Relaxed surfaces of CaY2O4 (Pnma)

Miller indices refer to the conventional cell with roughly a = 10.0 Å, b = 3.4 Å, c = 11.7 Å. A slab's termination, or an adsorbate's site, needn't be the most stable one. Unless it was free, the lattice is the bulk crystal's, which may come from another functional.

A (001) slab with F added as an adsorbate (8 Ca, 1 F, 32 O and 16 Y atoms, net moment 1 μB), relaxed in r2SCAN with the first 40 atoms held:
57
Lattice="6.7398 0 0 0 9.776 0 0 0 26.1078" pbc="T T F"
O 2.527 0.449 6.575
O 5.897 0.449 6.575
O 0.842 7.036 6.929
O 4.212 7.036 6.929
Ca 2.527 2.453 7.417
Ca 5.897 2.453 7.417
Y 0.842 9.181 7.411
Y 4.212 9.181 7.411
Y 2.527 5.937 7.662
Y 5.897 5.937 7.662
O 0.842 4.214 7.771
O 4.212 4.214 7.771
O 0.842 1.505 8.8
O 4.212 1.505 8.8
O 2.527 8.459 9.059
O 5.897 8.459 9.059
O 2.527 5.612 9.847
O 5.897 5.612 9.847
Y 2.527 0.703 10.208
Y 5.897 0.703 10.208
Y 0.842 4.047 10.181
Y 4.212 4.047 10.181
Ca 0.842 7.366 10.593
Ca 4.212 7.366 10.593
O 2.527 2.748 11.067
O 5.897 2.748 11.067
O 0.842 9.723 11.349
O 4.212 9.723 11.349
O 0.842 4.835 12.259
O 4.212 4.835 12.259
O 2.527 7.636 12.541
O 5.897 7.636 12.541
Ca 0.842 2.478 13.015
Ca 4.212 2.478 13.015
Y 2.527 5.591 13.4
Y 5.897 5.591 13.4
Y 0.842 8.935 13.426
Y 4.212 8.935 13.426
O 2.527 0.724 13.76
O 5.897 0.724 13.76
O 5.897 3.641 14.521
O 2.527 3.555 14.581
O 0.872 6.238 14.897
O 4.183 6.239 14.897
O 0.964 8.991 15.703
O 4.091 8.991 15.703
Y 2.527 0.969 15.904
Y 0.774 4.131 16.12
Y 4.28 4.131 16.12
Y 5.897 0.675 16.229
Ca 2.527 7.374 16.177
Ca 5.896 7.229 16.393
O 0.805 2.035 16.621
O 4.25 2.035 16.621
O 5.897 5.135 17.097
O 2.528 5.263 17.066
F 5.898 8.924 17.816

A (001) slab with F added as an adsorbate (8 Ca, 1 F, 32 O and 16 Y atoms, net moment 1 μB), relaxed in r2SCAN with the first 40 atoms held:
57
Lattice="6.7398 0 0 0 9.776 0 0 0 26.1078" pbc="T T F"
O 2.527 0.449 6.575
O 5.897 0.449 6.575
O 0.842 7.036 6.929
O 4.212 7.036 6.929
Ca 2.527 2.453 7.417
Ca 5.897 2.453 7.417
Y 0.842 9.181 7.411
Y 4.212 9.181 7.411
Y 2.527 5.937 7.662
Y 5.897 5.937 7.662
O 0.842 4.214 7.771
O 4.212 4.214 7.771
O 0.842 1.505 8.8
O 4.212 1.505 8.8
O 2.527 8.459 9.059
O 5.897 8.459 9.059
O 2.527 5.612 9.847
O 5.897 5.612 9.847
Y 2.527 0.703 10.208
Y 5.897 0.703 10.208
Y 0.842 4.047 10.181
Y 4.212 4.047 10.181
Ca 0.842 7.366 10.593
Ca 4.212 7.366 10.593
O 2.527 2.748 11.067
O 5.897 2.748 11.067
O 0.842 9.723 11.349
O 4.212 9.723 11.349
O 0.842 4.835 12.259
O 4.212 4.835 12.259
O 2.527 7.636 12.541
O 5.897 7.636 12.541
Ca 0.842 2.478 13.015
Ca 4.212 2.478 13.015
Y 2.527 5.591 13.4
Y 5.897 5.591 13.4
Y 0.842 8.935 13.426
Y 4.212 8.935 13.426
O 2.527 0.724 13.76
O 5.897 0.724 13.76
O 2.529 3.552 14.548
O 5.917 3.567 14.512
O 4.188 6.225 14.889
O 0.85 6.264 14.881
O 0.867 9.116 15.658
O 4.199 9.023 15.825
Y 2.526 0.966 15.933
Y 5.912 0.874 15.966
Y 4.294 4.145 16.097
Y 0.811 4.171 16.126
Ca 2.418 7.402 16.355
Ca 5.989 7.211 16.456
O 0.832 2.07 16.636
O 4.237 2.054 16.622
O 2.591 5.234 17.046
O 5.902 5.089 17.074
F 0.878 7.545 17.872

A (001) slab (8 Ca, 32 O and 16 Y atoms), relaxed in r2SCAN with the first 40 atoms held:
56
Lattice="6.7398 0 0 0 9.776 0 0 0 26.1078" pbc="T T F"
O 2.527 0.449 6.575
O 5.897 0.449 6.575
O 0.842 7.036 6.929
O 4.212 7.036 6.929
Ca 2.527 2.453 7.417
Ca 5.897 2.453 7.417
Y 0.842 9.181 7.411
Y 4.212 9.181 7.411
Y 2.527 5.937 7.662
Y 5.897 5.937 7.662
O 0.842 4.214 7.771
O 4.212 4.214 7.771
O 0.842 1.505 8.8
O 4.212 1.505 8.8
O 2.527 8.459 9.059
O 5.897 8.459 9.059
O 2.527 5.612 9.847
O 5.897 5.612 9.847
Y 2.527 0.703 10.208
Y 5.897 0.703 10.208
Y 0.842 4.047 10.181
Y 4.212 4.047 10.181
Ca 0.842 7.366 10.593
Ca 4.212 7.366 10.593
O 2.527 2.748 11.067
O 5.897 2.748 11.067
O 0.842 9.723 11.349
O 4.212 9.723 11.349
O 0.842 4.835 12.259
O 4.212 4.835 12.259
O 2.527 7.636 12.541
O 5.897 7.636 12.541
Ca 0.842 2.478 13.015
Ca 4.212 2.478 13.015
Y 2.527 5.591 13.4
Y 5.897 5.591 13.4
Y 0.842 8.935 13.426
Y 4.212 8.935 13.426
O 2.527 0.724 13.76
O 5.897 0.724 13.76
O 2.528 3.571 14.551
O 5.897 3.571 14.551
O 0.843 6.392 14.807
O 4.212 6.392 14.807
O 0.843 9.101 15.837
O 4.212 9.101 15.837
Y 2.527 1.049 15.944
Y 5.897 1.049 15.944
Y 0.843 4.293 16.197
Y 4.213 4.293 16.196
Ca 2.528 7.341 16.193
Ca 5.898 7.342 16.19
O 0.842 2.148 16.678
O 4.212 2.148 16.678
O 2.528 5.337 17.035
O 5.898 5.339 17.035

A (001) slab (8 Ca, 32 O and 16 Y atoms), relaxed in HSE06+D4 with the first 40 atoms held:
56
Lattice="6.7398 0 0 0 9.776 0 0 0 26.1078" pbc="T T F"
O 2.527 0.449 6.575
O 5.897 0.449 6.575
O 0.842 7.036 6.929
O 4.212 7.036 6.929
Ca 2.527 2.453 7.417
Ca 5.897 2.453 7.417
Y 0.842 9.181 7.411
Y 4.212 9.181 7.411
Y 2.527 5.937 7.662
Y 5.897 5.937 7.662
O 0.842 4.214 7.771
O 4.212 4.214 7.771
O 0.842 1.505 8.8
O 4.212 1.505 8.8
O 2.527 8.459 9.059
O 5.897 8.459 9.059
O 2.527 5.612 9.847
O 5.897 5.612 9.847
Y 2.527 0.703 10.208
Y 5.897 0.703 10.208
Y 0.842 4.047 10.181
Y 4.212 4.047 10.181
Ca 0.842 7.366 10.593
Ca 4.212 7.366 10.593
O 2.527 2.748 11.067
O 5.897 2.748 11.067
O 0.842 9.723 11.349
O 4.212 9.723 11.349
O 0.842 4.835 12.259
O 4.212 4.835 12.259
O 2.527 7.636 12.541
O 5.897 7.636 12.541
Ca 0.842 2.478 13.015
Ca 4.212 2.478 13.015
Y 2.527 5.591 13.4
Y 5.897 5.591 13.4
Y 0.842 8.935 13.426
Y 4.212 8.935 13.426
O 2.527 0.724 13.76
O 5.897 0.724 13.76
O 2.527 3.585 14.528
O 5.897 3.585 14.528
O 0.842 6.384 14.792
O 4.212 6.384 14.792
O 0.842 9.089 15.815
O 4.212 9.089 15.815
Y 2.527 1.03 15.924
Y 5.897 1.03 15.924
Y 0.842 4.283 16.159
Y 4.212 4.283 16.159
Ca 2.527 7.321 16.164
Ca 5.897 7.321 16.164
O 0.842 2.136 16.619
O 4.212 2.136 16.619
O 2.527 5.321 16.992
O 5.897 5.321 16.992

A (001) slab with F added as an adsorbate (8 Ca, 1 F, 32 O and 16 Y atoms, net moment 1 μB), relaxed in HSE06+D4 with the first 40 atoms held:
57
Lattice="6.7398 0 0 0 9.776 0 0 0 26.1078" pbc="T T F"
O 2.527 0.449 6.575
O 5.897 0.449 6.575
O 0.842 7.036 6.929
O 4.212 7.036 6.929
Ca 2.527 2.453 7.417
Ca 5.897 2.453 7.417
Y 0.842 9.181 7.411
Y 4.212 9.181 7.411
Y 2.527 5.937 7.662
Y 5.897 5.937 7.662
O 0.842 4.214 7.771
O 4.212 4.214 7.771
O 0.842 1.505 8.8
O 4.212 1.505 8.8
O 2.527 8.459 9.059
O 5.897 8.459 9.059
O 2.527 5.612 9.847
O 5.897 5.612 9.847
Y 2.527 0.703 10.208
Y 5.897 0.703 10.208
Y 0.842 4.047 10.181
Y 4.212 4.047 10.181
Ca 0.842 7.366 10.593
Ca 4.212 7.366 10.593
O 2.527 2.748 11.067
O 5.897 2.748 11.067
O 0.842 9.723 11.349
O 4.212 9.723 11.349
O 0.842 4.835 12.259
O 4.212 4.835 12.259
O 2.527 7.636 12.541
O 5.897 7.636 12.541
Ca 0.842 2.478 13.015
Ca 4.212 2.478 13.015
Y 2.527 5.591 13.4
Y 5.897 5.591 13.4
Y 0.842 8.935 13.426
Y 4.212 8.935 13.426
O 2.527 0.724 13.76
O 5.897 0.724 13.76
O 5.897 3.643 14.51
O 2.527 3.583 14.576
O 0.878 6.221 14.895
O 4.177 6.221 14.895
O 0.97 8.985 15.68
O 4.085 8.984 15.681
Y 2.527 0.954 15.885
Y 0.763 4.116 16.078
Y 4.291 4.116 16.078
Ca 2.527 7.381 16.14
Y 5.897 0.668 16.189
Ca 5.896 7.199 16.378
O 0.802 2.024 16.561
O 4.253 2.024 16.561
O 5.897 5.107 17.058
O 2.528 5.267 17.09
F 5.898 8.914 17.777
